Relaxed structures from a DFT study of these cases:
- MoO2Cl2 adsorbed on 4H-SiC(0001), with one H on each top Si atom
- the reaction Si-H* + MoO2Cl2 → Si-(MoO2Cl2·H)* on 4H-SiC(0001), with one H on each top Si atom
- the reaction Si-H* + MoO2Cl2 → Si-Cl* + MoHO2Cl on 4H-SiC(0001), with one H on each top Si atom
- the reaction Si-H* + MoO2Cl2 → Si-MoO2Cl* + HCl on 4H-SiC(0001), with one H on each top Si atom

They can include metastable forms and reference structures, such as a clean host or a free molecule. Learned potentials proposed many of the starting structures, and made any amorphous part.

A slab (C48Cl2H24MoO2Si48), relaxed in r2SCAN+rVV10 with the first 36 atoms held:
125
Lattice="10.6518 0 0 -5.3259 9.2248 0 0 0 30" pbc="T T F"
H 0 0 6
H 5.326 0 6
H 2.663 1.537 6
H 7.989 1.537 6
H 0 3.075 6
H 5.326 3.075 6
H -2.663 4.612 6
H 2.663 4.612 6
H 0 6.15 6
H 5.326 6.15 6
H -2.663 7.687 6
H 2.663 7.687 6
C 0 0 7.098
C 5.326 0 7.098
C 2.663 1.537 7.098
C 7.989 1.537 7.098
C 0 3.075 7.098
C 5.326 3.075 7.098
C -2.663 4.612 7.098
C 2.663 4.612 7.098
C 0 6.15 7.098
C 5.326 6.15 7.098
C -2.663 7.687 7.098
C 2.663 7.687 7.098
Si 3.551 0 7.729
Si 8.876 0 7.729
Si 0.888 1.537 7.729
Si 6.214 1.537 7.729
Si -1.775 3.075 7.729
Si 3.551 3.075 7.729
Si 0.888 4.612 7.729
Si 6.214 4.612 7.729
Si -1.775 6.15 7.729
Si 3.551 6.15 7.729
Si -4.438 7.687 7.729
Si 0.888 7.687 7.729
C 3.551 0 9.617
C 8.877 0 9.617
C 0.888 1.537 9.617
C 6.214 1.537 9.617
C -1.775 3.075 9.617
C 3.551 3.075 9.617
C 0.888 4.612 9.617
C 6.214 4.612 9.617
C -1.775 6.15 9.617
C 3.551 6.15 9.617
C -4.438 7.687 9.617
C 0.888 7.687 9.617
Si 0 0 10.246
Si 5.326 0 10.246
Si 2.663 1.537 10.246
Si 7.989 1.537 10.247
Si 0 3.075 10.246
Si 5.326 3.075 10.246
Si -2.663 4.612 10.246
Si 2.663 4.612 10.246
Si 0 6.15 10.246
Si 5.326 6.15 10.246
Si -2.663 7.687 10.246
Si 2.663 7.687 10.246
C 0 0 12.13
C 5.327 0 12.129
C 2.663 1.537 12.129
C 7.989 1.537 12.13
C 0 3.075 12.13
C 5.326 3.075 12.129
C -2.663 4.612 12.129
C 2.663 4.612 12.129
C 0 6.15 12.129
C 5.326 6.15 12.129
C -2.662 7.687 12.129
C 2.663 7.687 12.13
Si 1.776 -0.001 12.763
Si 7.102 0 12.765
Si -0.887 1.537 12.766
Si 4.439 1.537 12.763
Si 1.776 3.075 12.763
Si 7.101 3.074 12.763
Si -0.888 4.613 12.763
Si 4.439 4.612 12.764
Si -3.55 6.15 12.763
Si 1.776 6.15 12.764
Si -0.887 7.687 12.764
Si 4.438 7.687 12.765
C 7.102 0 14.657
C -0.887 1.537 14.66
C 4.439 1.537 14.655
C 1.777 3.074 14.656
C 7.101 3.074 14.654
C -0.888 4.613 14.656
C 4.439 4.612 14.656
C 1.776 6.15 14.656
C -3.55 6.15 14.655
C -0.887 7.687 14.656
C 4.439 7.687 14.657
C -3.55 9.223 14.654
Si 5.327 0 15.274
Si 2.664 1.535 15.27
Si 7.988 1.538 15.277
Si 0.001 3.076 15.266
Si 5.326 3.075 15.272
Si 2.664 4.613 15.272
Si 7.987 4.612 15.271
Si 5.326 6.15 15.274
Si 0.001 6.15 15.272
Si -2.662 7.687 15.272
Si 2.664 7.688 15.275
Si -5.324 9.223 15.277
H 5.324 0.001 16.764
H 2.665 1.529 16.759
H 7.983 1.542 16.766
H 0.007 3.086 16.759
H 5.325 3.074 16.764
H 2.662 4.614 16.763
H 7.982 4.609 16.76
H 0.003 6.149 16.763
H 5.329 6.148 16.764
H -2.662 7.686 16.764
H 2.663 7.686 16.766
H -5.318 9.222 16.766
O 9.734 1.514 18.962
Cl 2.012 2.822 19.411
Cl -1.213 4.705 19.42
Mo -0.195 2.744 19.845
O -0.412 2.362 21.461

A slab (C48Cl2H24MoO2Si48), relaxed in r2SCAN+rVV10 with the first 36 atoms held:
125
Lattice="10.6518 0 0 -5.3259 9.2248 0 0 0 30" pbc="T T F"
H 0 0 6
H 5.326 0 6
H 2.663 1.537 6
H 7.989 1.537 6
H 0 3.075 6
H 5.326 3.075 6
H -2.663 4.612 6
H 2.663 4.612 6
H 0 6.15 6
H 5.326 6.15 6
H -2.663 7.687 6
H 2.663 7.687 6
C 0 0 7.098
C 5.326 0 7.098
C 2.663 1.537 7.098
C 7.989 1.537 7.098
C 0 3.075 7.098
C 5.326 3.075 7.098
C -2.663 4.612 7.098
C 2.663 4.612 7.098
C 0 6.15 7.098
C 5.326 6.15 7.098
C -2.663 7.687 7.098
C 2.663 7.687 7.098
Si 3.551 0 7.729
Si 8.876 0 7.729
Si 0.888 1.537 7.729
Si 6.214 1.537 7.729
Si -1.775 3.075 7.729
Si 3.551 3.075 7.729
Si 0.888 4.612 7.729
Si 6.214 4.612 7.729
Si -1.775 6.15 7.729
Si 3.551 6.15 7.729
Si -4.438 7.687 7.729
Si 0.888 7.687 7.729
C 3.551 0 9.617
C 8.877 0 9.617
C 0.888 1.537 9.617
C 6.214 1.537 9.617
C -1.775 3.075 9.617
C 3.551 3.075 9.617
C 0.888 4.612 9.617
C 6.214 4.612 9.617
C -1.775 6.15 9.617
C 3.551 6.15 9.617
C -4.438 7.687 9.617
C 0.888 7.687 9.617
Si 0 0 10.246
Si 5.326 0 10.246
Si 2.663 1.537 10.246
Si 7.989 1.537 10.246
Si 0 3.075 10.246
Si 5.326 3.074 10.246
Si -2.663 4.612 10.246
Si 2.663 4.612 10.246
Si 0 6.15 10.246
Si 5.326 6.15 10.246
Si -2.663 7.687 10.246
Si 2.663 7.687 10.246
C 0 0 12.129
C 5.326 0 12.13
C 2.663 1.537 12.13
C 7.989 1.537 12.129
C 0 3.075 12.129
C 5.326 3.075 12.129
C -2.663 4.612 12.13
C 2.663 4.612 12.129
C 0 6.15 12.129
C 5.326 6.15 12.129
C -2.663 7.687 12.129
C 2.663 7.687 12.129
Si 1.776 -0.001 12.765
Si 7.101 0 12.765
Si -0.887 1.537 12.764
Si 4.439 1.537 12.765
Si 1.776 3.075 12.764
Si 7.101 3.074 12.764
Si -0.887 4.612 12.763
Si 4.438 4.612 12.764
Si -3.551 6.15 12.764
Si 1.776 6.15 12.764
Si -0.888 7.687 12.764
Si 4.439 7.687 12.764
C 7.101 0 14.657
C -0.887 1.537 14.655
C 4.439 1.538 14.658
C 1.775 3.075 14.656
C 7.101 3.074 14.657
C -0.886 4.612 14.655
C 4.438 4.612 14.655
C -3.551 6.15 14.656
C 1.776 6.15 14.656
C -0.888 7.688 14.657
C 4.438 7.687 14.656
C -3.55 9.224 14.658
Si 0 -0.001 15.274
Si 5.327 0.001 15.275
Si 2.663 1.537 15.274
Si 7.99 1.537 15.275
Si 0 3.074 15.271
Si 5.325 3.076 15.276
Si -2.663 4.612 15.263
Si 2.663 4.612 15.273
Si 5.325 6.149 15.275
Si 0.001 6.151 15.271
Si -2.662 7.686 15.275
Si 2.664 7.687 15.274
H 5.326 0 16.765
H 10.65 0 16.764
H 2.662 1.538 16.764
H 7.995 1.536 16.764
H -0.002 3.073 16.762
H 5.325 3.08 16.766
H -2.658 4.614 16.754
H 2.661 4.612 16.764
H 5.324 6.149 16.764
H 0.001 6.152 16.761
H -2.661 7.681 16.766
H 2.663 7.686 16.764
O 7.11 2.922 18.998
O 6.676 5.581 19.139
Cl -0.87 4.703 19.426
Mo 7.592 4.329 19.774
Cl 7.161 4.139 21.973

A slab (C48Cl2H24MoO2Si48), relaxed in r2SCAN+rVV10 with the first 36 atoms held:
125
Lattice="10.6518 0 0 -5.3259 9.2248 0 0 0 30" pbc="T T F"
H 0 0 6
H 5.326 0 6
H 2.663 1.537 6
H 7.989 1.537 6
H 0 3.075 6
H 5.326 3.075 6
H -2.663 4.612 6
H 2.663 4.612 6
H 0 6.15 6
H 5.326 6.15 6
H -2.663 7.687 6
H 2.663 7.687 6
C 0 0 7.098
C 5.326 0 7.098
C 2.663 1.537 7.098
C 7.989 1.537 7.098
C 0 3.075 7.098
C 5.326 3.075 7.098
C -2.663 4.612 7.098
C 2.663 4.612 7.098
C 0 6.15 7.098
C 5.326 6.15 7.098
C -2.663 7.687 7.098
C 2.663 7.687 7.098
Si 3.551 0 7.729
Si 8.876 0 7.729
Si 0.888 1.537 7.729
Si 6.214 1.537 7.729
Si -1.775 3.075 7.729
Si 3.551 3.075 7.729
Si 0.888 4.612 7.729
Si 6.214 4.612 7.729
Si -1.775 6.15 7.729
Si 3.551 6.15 7.729
Si -4.438 7.687 7.729
Si 0.888 7.687 7.729
C 3.551 0 9.617
C 8.877 0 9.617
C 0.888 1.537 9.617
C 6.214 1.537 9.617
C -1.775 3.075 9.617
C 3.551 3.075 9.617
C 0.888 4.612 9.617
C 6.214 4.612 9.617
C -1.775 6.15 9.617
C 3.551 6.15 9.617
C -4.438 7.687 9.617
C 0.888 7.687 9.617
Si 0 0 10.246
Si 5.326 0 10.246
Si 2.663 1.537 10.246
Si 7.989 1.537 10.246
Si 0 3.075 10.246
Si 5.326 3.075 10.246
Si -2.663 4.612 10.246
Si 2.663 4.612 10.246
Si 0 6.15 10.246
Si 5.326 6.15 10.246
Si -2.663 7.687 10.246
Si 2.663 7.687 10.246
C 0 0 12.129
C 5.326 0 12.129
C 2.663 1.537 12.129
C 7.989 1.537 12.129
C 0 3.075 12.129
C 5.326 3.075 12.129
C -2.663 4.612 12.13
C 2.663 4.612 12.129
C 0 6.15 12.13
C 5.326 6.15 12.129
C -2.663 7.687 12.13
C 2.663 7.687 12.129
Si 1.776 0 12.764
Si 7.101 0 12.764
Si -0.887 1.538 12.764
Si 4.439 1.537 12.764
Si 1.775 3.075 12.763
Si 7.102 3.075 12.764
Si -0.887 4.612 12.765
Si 4.439 4.612 12.763
Si -3.55 6.15 12.764
Si 1.775 6.15 12.764
Si -0.887 7.687 12.765
Si 4.439 7.687 12.763
C 1.776 0 14.656
C 7.101 0 14.656
C -0.887 1.537 14.656
C 4.438 1.537 14.656
C 1.775 3.074 14.655
C 7.102 3.074 14.656
C -0.888 4.612 14.657
C 4.439 4.612 14.656
C -3.551 6.15 14.658
C 1.775 6.15 14.657
C -0.888 7.687 14.657
C 4.439 7.687 14.656
Si 0.001 0.001 15.271
Si 5.326 -0.001 15.274
Si 2.663 1.538 15.273
Si 7.989 1.537 15.273
Si 0 3.075 15.274
Si 5.327 3.074 15.271
Si -2.663 4.612 15.274
Si 2.663 4.612 15.271
Si 0 6.15 15.278
Si 5.325 6.15 15.27
Si -2.663 7.688 15.274
Si 2.663 7.687 15.271
H 0.004 0.003 16.761
H 5.328 0.001 16.765
H 2.664 1.539 16.764
H 7.989 1.535 16.764
H 0.002 3.074 16.765
H 5.33 3.071 16.761
H 2.663 4.608 16.76
H 7.987 4.611 16.765
H -0.002 6.15 16.766
H 5.321 6.15 16.763
H -2.665 7.688 16.765
H 2.664 7.691 16.76
O 1.766 6.149 18.98
Cl 4.368 4.297 19.436
Cl 4.348 8.026 19.448
Mo 3.18 6.154 19.883
O 2.723 6.146 21.493

A slab (C48Cl2H24MoO2Si48), relaxed in r2SCAN+rVV10 with the first 36 atoms held:
125
Lattice="10.6518 0 0 -5.3259 9.2248 0 0 0 30" pbc="T T F"
H 0 0 6
H 5.326 0 6
H 2.663 1.537 6
H 7.989 1.537 6
H 0 3.075 6
H 5.326 3.075 6
H -2.663 4.612 6
H 2.663 4.612 6
H 0 6.15 6
H 5.326 6.15 6
H -2.663 7.687 6
H 2.663 7.687 6
C 0 0 7.098
C 5.326 0 7.098
C 2.663 1.537 7.098
C 7.989 1.537 7.098
C 0 3.075 7.098
C 5.326 3.075 7.098
C -2.663 4.612 7.098
C 2.663 4.612 7.098
C 0 6.15 7.098
C 5.326 6.15 7.098
C -2.663 7.687 7.098
C 2.663 7.687 7.098
Si 3.551 0 7.729
Si 8.876 0 7.729
Si 0.888 1.537 7.729
Si 6.214 1.537 7.729
Si -1.775 3.075 7.729
Si 3.551 3.075 7.729
Si 0.888 4.612 7.729
Si 6.214 4.612 7.729
Si -1.775 6.15 7.729
Si 3.551 6.15 7.729
Si -4.438 7.687 7.729
Si 0.888 7.687 7.729
C 3.551 0 9.617
C 8.877 0 9.617
C 0.888 1.537 9.617
C 6.214 1.537 9.617
C -1.775 3.075 9.617
C 3.551 3.075 9.617
C 0.888 4.612 9.617
C 6.214 4.612 9.617
C -1.775 6.15 9.617
C 3.551 6.15 9.617
C -4.438 7.687 9.617
C 0.888 7.687 9.617
Si 0 0 10.246
Si 5.326 0 10.246
Si 2.663 1.537 10.246
Si 7.989 1.537 10.246
Si 0 3.075 10.245
Si 5.326 3.075 10.246
Si -2.663 4.612 10.246
Si 2.663 4.612 10.246
Si 0 6.15 10.246
Si 5.326 6.15 10.246
Si -2.663 7.687 10.246
Si 2.663 7.687 10.246
C 0 0 12.129
C 5.326 0 12.129
C 2.663 1.537 12.13
C 7.989 1.537 12.129
C 0 3.075 12.129
C 5.326 3.075 12.13
C -2.663 4.612 12.13
C 2.663 4.612 12.129
C 5.326 6.15 12.13
C 0 6.15 12.129
C -2.663 7.687 12.129
C 2.663 7.687 12.129
Si 1.776 0 12.765
Si 7.101 0 12.764
Si -0.887 1.537 12.763
Si 4.439 1.538 12.765
Si 1.776 3.075 12.764
Si 7.101 3.074 12.764
Si -0.887 4.612 12.762
Si 4.438 4.612 12.765
Si 1.776 6.15 12.763
Si -3.551 6.15 12.764
Si -0.887 7.688 12.764
Si 4.439 7.687 12.765
C 1.776 -0.001 14.657
C 7.101 0 14.655
C -0.887 1.537 14.654
C 4.439 1.538 14.658
C 1.775 3.075 14.656
C 7.101 3.074 14.657
C -0.886 4.612 14.655
C 4.438 4.613 14.657
C 1.776 6.15 14.655
C -3.551 6.15 14.656
C -0.887 7.688 14.656
C 4.438 7.687 14.657
Si 0 0 15.274
Si 5.327 0.001 15.274
Si 2.663 1.537 15.273
Si 7.991 1.536 15.274
Si 0 3.074 15.271
Si 5.326 3.076 15.278
Si -2.662 4.612 15.264
Si 2.662 4.613 15.273
Si 5.326 6.15 15.277
Si 0.001 6.151 15.271
Si -2.662 7.687 15.274
Si 2.662 7.688 15.272
H -0.001 0.002 16.764
H 5.328 0 16.765
H 2.662 1.538 16.764
H 7.997 1.532 16.762
H 0 3.07 16.761
H 5.327 3.079 16.768
H -2.658 4.615 16.754
H 2.656 4.613 16.764
H 5.328 6.149 16.766
H 0.001 6.15 16.761
H -2.663 7.682 16.765
H 2.656 7.688 16.762
O 7.163 2.801 19.005
O 6.704 5.454 19.155
Cl -0.831 4.599 19.409
Mo 7.638 4.209 19.781
Cl 7.229 4.012 21.984

A slab (C48Cl2H24MoO2Si48), relaxed in r2SCAN+rVV10 with the first 36 atoms held:
125
Lattice="10.6518 0 0 -5.3259 9.2248 0 0 0 30" pbc="T T F"
H 0 0 6
H 5.326 0 6
H 2.663 1.537 6
H 7.989 1.537 6
H 0 3.075 6
H 5.326 3.075 6
H -2.663 4.612 6
H 2.663 4.612 6
H 0 6.15 6
H 5.326 6.15 6
H -2.663 7.687 6
H 2.663 7.687 6
C 0 0 7.098
C 5.326 0 7.098
C 2.663 1.537 7.098
C 7.989 1.537 7.098
C 0 3.075 7.098
C 5.326 3.075 7.098
C -2.663 4.612 7.098
C 2.663 4.612 7.098
C 0 6.15 7.098
C 5.326 6.15 7.098
C -2.663 7.687 7.098
C 2.663 7.687 7.098
Si 3.551 0 7.729
Si 8.876 0 7.729
Si 0.888 1.537 7.729
Si 6.214 1.537 7.729
Si -1.775 3.075 7.729
Si 3.551 3.075 7.729
Si 0.888 4.612 7.729
Si 6.214 4.612 7.729
Si -1.775 6.15 7.729
Si 3.551 6.15 7.729
Si -4.438 7.687 7.729
Si 0.888 7.687 7.729
C 3.551 0 9.617
C 8.877 0 9.617
C 0.888 1.537 9.617
C 6.214 1.537 9.617
C -1.775 3.075 9.617
C 3.551 3.075 9.617
C 0.888 4.612 9.617
C 6.214 4.612 9.617
C -1.775 6.15 9.617
C 3.551 6.15 9.617
C -4.438 7.687 9.617
C 0.888 7.687 9.617
Si 0 0 10.246
Si 5.326 0 10.246
Si 2.663 1.537 10.246
Si 7.989 1.537 10.246
Si 0 3.075 10.246
Si 5.326 3.075 10.246
Si -2.663 4.612 10.246
Si 2.663 4.612 10.246
Si 0 6.15 10.246
Si 5.326 6.15 10.246
Si -2.662 7.687 10.246
Si 2.663 7.687 10.246
C 0 0 12.129
C 5.326 0 12.129
C 2.663 1.537 12.129
C 7.989 1.537 12.129
C 0 3.075 12.129
C 5.326 3.075 12.129
C -2.662 4.612 12.129
C 2.663 4.612 12.13
C 0.001 6.15 12.13
C 5.326 6.15 12.129
C -2.662 7.687 12.129
C 2.663 7.687 12.13
Si 1.776 0 12.764
Si 7.102 0 12.765
Si -0.888 1.538 12.763
Si 4.438 1.537 12.763
Si 1.776 3.075 12.764
Si 7.102 3.075 12.764
Si -0.887 4.612 12.764
Si 4.438 4.612 12.764
Si -3.55 6.15 12.762
Si 1.776 6.15 12.766
Si -0.887 7.687 12.764
Si 4.438 7.687 12.764
C 1.775 0 14.656
C 7.102 0 14.656
C -0.888 1.538 14.655
C 4.438 1.537 14.654
C 1.776 3.075 14.656
C 7.101 3.075 14.656
C -0.887 4.613 14.656
C 4.439 4.612 14.657
C -3.549 6.15 14.654
C 1.776 6.15 14.659
C -0.887 7.687 14.657
C 4.439 7.687 14.657
Si 0 0.002 15.271
Si 5.326 0 15.273
Si 2.663 1.537 15.273
Si 7.989 1.538 15.273
Si 0 3.075 15.273
Si 5.325 3.073 15.271
Si -2.662 4.612 15.272
Si 2.663 4.612 15.277
Si 0.001 6.15 15.276
Si 5.328 6.15 15.265
Si -2.662 7.688 15.272
Si 2.663 7.688 15.277
H 5.325 0.003 16.764
H 10.647 0.006 16.76
H 2.663 1.536 16.764
H 7.99 1.539 16.764
H -0.001 3.076 16.763
H 5.321 3.068 16.76
H -2.663 4.616 16.762
H 2.665 4.606 16.766
H -0.001 6.15 16.766
H 5.338 6.15 16.758
H -2.664 7.684 16.763
H 2.666 7.692 16.767
O 3.492 6.12 18.973
Cl 6.125 4.286 19.42
Cl -4.576 8.018 19.436
Mo 4.919 6.135 19.857
O 4.478 6.122 21.472

A slab (C48Cl2H24MoO2Si48), relaxed in r2SCAN+rVV10 with the first 36 atoms held:
125
Lattice="10.6518 0 0 -5.3259 9.2248 0 0 0 30" pbc="T T F"
H 0 0 6
H 5.326 0 6
H 2.663 1.537 6
H 7.989 1.537 6
H 0 3.075 6
H 5.326 3.075 6
H -2.663 4.612 6
H 2.663 4.612 6
H 0 6.15 6
H 5.326 6.15 6
H -2.663 7.687 6
H 2.663 7.687 6
C 0 0 7.098
C 5.326 0 7.098
C 2.663 1.537 7.098
C 7.989 1.537 7.098
C 0 3.075 7.098
C 5.326 3.075 7.098
C -2.663 4.612 7.098
C 2.663 4.612 7.098
C 0 6.15 7.098
C 5.326 6.15 7.098
C -2.663 7.687 7.098
C 2.663 7.687 7.098
Si 3.551 0 7.729
Si 8.876 0 7.729
Si 0.888 1.537 7.729
Si 6.214 1.537 7.729
Si -1.775 3.075 7.729
Si 3.551 3.075 7.729
Si 0.888 4.612 7.729
Si 6.214 4.612 7.729
Si -1.775 6.15 7.729
Si 3.551 6.15 7.729
Si -4.438 7.687 7.729
Si 0.888 7.687 7.729
C 3.551 0 9.617
C 8.876 0 9.617
C 0.888 1.537 9.617
C 6.214 1.537 9.617
C -1.775 3.075 9.617
C 3.551 3.075 9.617
C 0.888 4.612 9.617
C 6.214 4.612 9.617
C -1.775 6.15 9.617
C 3.551 6.15 9.617
C -4.438 7.687 9.617
C 0.888 7.687 9.617
Si 0 0 10.246
Si 5.326 0 10.246
Si 2.663 1.537 10.246
Si 7.989 1.537 10.246
Si 0 3.075 10.246
Si 5.326 3.075 10.246
Si -2.663 4.612 10.246
Si 2.663 4.612 10.246
Si 0 6.149 10.246
Si 5.326 6.15 10.246
Si -2.663 7.687 10.246
Si 2.663 7.687 10.247
C 0 0 12.129
C 5.327 0 12.129
C 2.663 1.537 12.129
C 7.989 1.537 12.129
C 0 3.075 12.129
C 5.326 3.075 12.129
C -2.662 4.612 12.129
C 2.663 4.612 12.13
C 0.001 6.149 12.129
C 5.326 6.15 12.13
C -2.663 7.687 12.129
C 2.664 7.687 12.13
Si 1.775 0 12.762
Si 7.102 0 12.764
Si -0.887 1.538 12.764
Si 4.439 1.537 12.764
Si 1.776 3.075 12.764
Si 7.102 3.075 12.764
Si -0.887 4.612 12.765
Si 4.439 4.612 12.765
Si -3.55 6.149 12.764
Si 1.776 6.15 12.765
Si -0.887 7.687 12.762
Si 4.439 7.687 12.766
C 1.775 0 14.654
C 7.102 0 14.656
C -0.888 1.538 14.656
C 4.439 1.537 14.656
C 1.776 3.075 14.657
C 7.101 3.074 14.656
C -0.887 4.612 14.657
C 4.439 4.612 14.657
C -3.55 6.149 14.656
C 1.775 6.15 14.658
C -0.887 7.687 14.654
C 4.439 7.687 14.658
Si 0 0.001 15.275
Si 5.327 0 15.271
Si 2.663 1.537 15.272
Si 7.989 1.538 15.273
Si 0 3.075 15.274
Si 5.327 3.075 15.273
Si -2.662 4.611 15.276
Si 2.663 4.612 15.274
Si -0.001 6.149 15.275
Si 5.327 6.149 15.277
Si -2.662 7.688 15.263
Si 2.664 7.687 15.276
H 0.002 0.006 16.764
H 2.662 1.534 16.763
H 7.988 1.538 16.764
H 0 3.074 16.764
H 5.326 3.072 16.764
H 2.664 4.61 16.765
H 7.988 4.609 16.764
H 5.331 6.146 16.766
H -0.006 6.154 16.766
H -2.658 7.692 16.753
H 2.663 7.689 16.766
H 0.002 9.224 16.761
O 6.089 7.802 19.007
O -2.514 6.051 19.123
Cl -1.655 9.157 19.461
Mo -3.112 7.473 19.781
Cl -3.499 7.166 21.975

A slab (C48Cl2H24MoO2Si48), relaxed in r2SCAN+rVV10 with the first 36 atoms held:
125
Lattice="10.6518 0 0 -5.3259 9.2248 0 0 0 30" pbc="T T F"
H 0 0 6
H 5.326 0 6
H 2.663 1.537 6
H 7.989 1.537 6
H 0 3.075 6
H 5.326 3.075 6
H -2.663 4.612 6
H 2.663 4.612 6
H 0 6.15 6
H 5.326 6.15 6
H -2.663 7.687 6
H 2.663 7.687 6
C 0 0 7.098
C 5.326 0 7.098
C 2.663 1.537 7.098
C 7.989 1.537 7.098
C 0 3.075 7.098
C 5.326 3.075 7.098
C -2.663 4.612 7.098
C 2.663 4.612 7.098
C 0 6.15 7.098
C 5.326 6.15 7.098
C -2.663 7.687 7.098
C 2.663 7.687 7.098
Si 3.551 0 7.729
Si 8.876 0 7.729
Si 0.888 1.537 7.729
Si 6.214 1.537 7.729
Si -1.775 3.075 7.729
Si 3.551 3.075 7.729
Si 0.888 4.612 7.729
Si 6.214 4.612 7.729
Si -1.775 6.15 7.729
Si 3.551 6.15 7.729
Si -4.438 7.687 7.729
Si 0.888 7.687 7.729
C 3.551 0 9.617
C 8.877 0 9.617
C 0.887 1.537 9.617
C 6.214 1.537 9.616
C -1.775 3.075 9.616
C 3.551 3.075 9.616
C 0.888 4.612 9.616
C 6.214 4.613 9.617
C -1.775 6.15 9.616
C 3.551 6.15 9.617
C -4.438 7.687 9.617
C 0.889 7.687 9.617
Si 0 -0.001 10.247
Si 5.326 0 10.246
Si 2.663 1.537 10.245
Si 7.989 1.538 10.245
Si 0 3.075 10.245
Si 5.326 3.075 10.246
Si -2.662 4.613 10.246
Si 2.663 4.612 10.246
Si 0.001 6.15 10.246
Si 5.326 6.15 10.247
Si -2.662 7.687 10.246
Si 2.664 7.688 10.247
C 5.326 0 12.128
C 2.663 1.537 12.127
C 7.988 1.538 12.128
C 0 3.075 12.127
C 5.326 3.075 12.129
C -2.662 4.613 12.129
C 2.663 4.612 12.129
C 0.001 6.15 12.128
C 5.326 6.15 12.133
C -2.662 7.687 12.129
C 2.665 7.688 12.133
C 5.325 9.224 12.132
Si 1.777 0 12.763
Si 7.101 0.001 12.764
Si -0.888 1.539 12.762
Si 4.438 1.537 12.763
Si 1.775 3.074 12.763
Si 7.102 3.075 12.765
Si -0.887 4.613 12.764
Si 4.437 4.61 12.763
Si -3.549 6.15 12.764
Si 1.775 6.15 12.764
Si -0.887 7.687 12.764
Si 4.439 7.687 12.77
C 1.778 0.002 14.653
C 7.101 0.001 14.655
C -0.889 1.54 14.651
C 4.438 1.537 14.652
C 1.775 3.075 14.653
C 7.102 3.075 14.655
C -0.888 4.613 14.654
C 4.438 4.613 14.657
C 1.774 6.15 14.653
C 7.098 6.15 14.66
C -0.888 7.687 14.655
C 4.441 7.685 14.676
Si 0.006 0.011 15.273
Si 5.325 0.001 15.274
Si 2.665 1.539 15.274
Si 7.99 1.538 15.274
Si 0 3.076 15.272
Si 5.328 3.07 15.275
Si -2.661 4.61 15.277
Si 2.658 4.613 15.273
Si -0.002 6.15 15.275
Si 5.327 6.142 15.253
Si -2.662 7.691 15.276
Si 2.654 7.687 15.276
H 0.018 0.049 16.76
H 5.325 0.002 16.763
H 2.666 1.54 16.764
H 7.994 1.534 16.764
H -0.001 3.073 16.762
H 5.329 3.053 16.761
H -2.648 4.606 16.766
H 2.645 4.612 16.761
H 0.001 6.149 16.764
H -2.656 7.697 16.764
H 2.628 7.688 16.766
O 5.351 6.052 16.907
H 4.555 7.77 18.136
Mo 5.242 6.366 18.747
O -3.843 6.732 19.163
Cl 4.472 4.273 19.268
Cl 4.08 7.316 20.473
